Computed properties of CsRbLi4Cl6 (C2/m)

This crystal was built from RbLi2Cl3 (Immm; itself a constructed crystal) by replacing 50% of the Rb by Cs in an ordered pattern.

The geometry is from HSE06 (our DFT code, 420 eV cutoff) under symmetry constraints. Single-point runs followed with G0W0@r2SCAN (VASP). Values from r2SCAN (our DFT code) follow a separate relaxation.

Computing times, on virtual CPUs of a shared AMD EPYC server
Method | k-points | One run
HSE06 (our DFT code) | 4×4×4 | 1.7 min on 2 CPUs
r2SCAN (our DFT code) | 4×4×4 | 55 s on 1 CPU
SCAN (VASP) | 4×4×4 | not given
OFR2 (VASP) | 4×4×4 | not given
r2SCAN0+SOC (our DFT code) | 3×3×3 | 3.2 min on 4 CPUs
G0W0@r2SCAN (VASP) | 3×3×3 | not given
evGW0@r2SCAN (VASP) | 2×2×2 | not given
G0W0+BSE (VASP) | 3×3×3 | not given
One run is the wall time to compute the 12-atom cell from scratch, at fixed geometry with those k-points, plus any analysis of its bands, orbitals and charges, which differs between methods. Semilocal runs correct the energies, forces and stresses of r2SCAN0+SOC (our DFT code) for a coarse k-mesh, and a single run's time leaves them out. The time of a method with +BSE in its name includes its semilocal bands and screening, but not the run whose gap it borrows.

The G0W0@r2SCAN gap is rough, as its basis and k-mesh aren't fully converged.

Property | HSE06 | G0W0@r2SCAN | r2SCAN
Band gap (eV) | 6.54 | 8.13 | 6.01
Formation energy (eV/atom) | −1.990 | n/a | −2.128
Volume per atom (Å³) | 24.10 | n/a | 23.81
Harmonic-mean electron mass (m_e) | n/a | n/a | 0.443
Harmonic-mean hole mass (m_e) | n/a | n/a | 1.23

In HSE06 the gap is direct in this ordered cell. The self-consistent evGW0@r2SCAN in the program VASP gives a band gap of 8.32 eV. PBEsol+D3(BJ) in the program GPAW disagrees on the volume per atom, giving 22.07 Å³. Excitons were added by the Bethe-Salpeter equation (G0W0+BSE, in VASP), on PBEsol bands moved rigidly to the gap of G0W0@r2SCAN. The equation's k-mesh and limited bands can put its refractive index 5% off, or 10% near the absorption edge. Too narrow a borrowed gap puts the excitons too low by as much, and an index too high. In G0W0+BSE, the mean refractive index at 589 nm is 1.70.

At 0 K, HSE06 finds it unstable, with imaginary vibration at the zone centre (down to 74i cm⁻¹), though PBEsol in our DFT code finds no imaginary vibration at the zone centre.

data_CsRbLi4Cl6
_symmetry_space_group_name_H-M 'C2/m'
_symmetry_Int_Tables_number 12
_cell_length_a 6.866
_cell_length_b 12.501
_cell_length_c 6.862
_cell_angle_alpha 90
_cell_angle_beta 100.79
_cell_angle_gamma 90
loop_
_atom_site_label
_atom_site_fract_x
_atom_site_fract_y
_atom_site_fract_z
Li1 0 0.1908 0.5
Li2 0 0.3085 0
Cl1 0 0 0.5
Cl2 0 0.5 0
Cl3 0.2603 0.221 0.2511
Cs1 0 0 0
Rb1 0 0.5 0.5